Relaxed structures from a DFT study of an adlayer of SiF on Si-terminated Mo5Si3(110)

They can include metastable forms and reference structures, such as a clean host or a free molecule. Learned potentials proposed many of the starting structures, and made any amorphous part.

A slab (F13Mo30Si37), relaxed in rev-vdW-DF2 with the first 21 atoms held:
80
Lattice="10.0396 0 0 -0.743 10.012 0 0 0 25" pbc="T T F"
Si 9.141 0.834 6
Si 7.344 2.503 6
Si 5.547 4.172 6
Si 3.75 5.84 6
Si 1.953 7.509 6
Si 0.156 9.178 6
Mo 6.842 0.161 7.01
Mo 1.4 1.508 7.01
Mo 3.248 3.498 7.01
Mo 7.846 4.845 7.01
Mo -0.346 6.835 7.01
Mo 4.251 8.183 7.01
Si 4.121 0.834 7.129
Si 0.527 4.172 7.129
Si 6.973 7.509 7.129
Mo 8.93 2.409 8.058
Mo 5.758 2.597 8.058
Mo 5.335 5.746 8.058
Mo 2.164 5.935 8.058
Mo 1.741 9.083 8.058
Mo 8.61 9.272 8.058
Si 7.445 0.831 9.411
Si 0.775 0.863 9.413
Mo 1.435 3.349 9.441
Si 3.865 4.157 9.443
Si 7.224 4.188 9.383
Mo -0.36 4.996 9.43
Mo 7.877 6.681 9.403
Si 0.273 7.513 9.355
Si 3.639 7.501 9.389
Mo 6.077 8.335 9.413
Mo 5.019 0.01 9.469
Mo 3.236 1.659 9.47
Mo 8.912 2.388 10.733
Mo 5.757 2.668 10.734
Mo 2.183 5.93 10.749
Mo 1.741 9.075 10.689
Mo 8.595 9.284 10.737
Mo 5.329 5.752 10.75
Si 0.565 4.139 11.729
Si 6.969 7.507 11.698
Si 4.146 0.886 11.806
Mo 7.948 4.902 11.834
Mo -0.35 6.816 11.752
Mo 4.191 8.199 11.849
Mo 6.836 0.109 11.923
Mo 1.444 1.51 11.973
Mo 3.321 3.506 12.124
Si 1.902 7.543 12.745
Si 0.098 9.111 12.682
Si 7.318 2.486 12.759
Si 5.687 4.353 12.826
Si 3.779 5.912 12.839
Si 9.179 0.824 12.883
Si 2.512 0.492 14.035
Si 0.789 2.767 14.05
Si 8.923 5.925 14.014
Si 6.52 8.439 14.018
Si 3.707 9.121 14.147
Si 5.983 0.93 14.224
Si 4.488 2.69 14.307
Si 8.65 3.59 14.335
Si 2.267 4.677 14.346
Si 5.609 6.227 14.413
Si 8.527 9.46 14.869
Si 0.88 6.514 15.082
F 3.244 1.715 15.24
F 7.893 6.388 15.257
Si 0.733 8.883 15.43
F 3.405 8.185 15.473
F 6.848 1.17 15.568
F 0.835 2.114 15.568
F 5.042 3.397 15.644
F 5.908 8.656 15.569
F 8.042 3.606 15.822
F 2.867 4.456 15.835
F 5.272 6.021 15.953
F 8.966 0.043 16.336
F 0.84 6.082 16.644
F 1.092 9.115 16.978
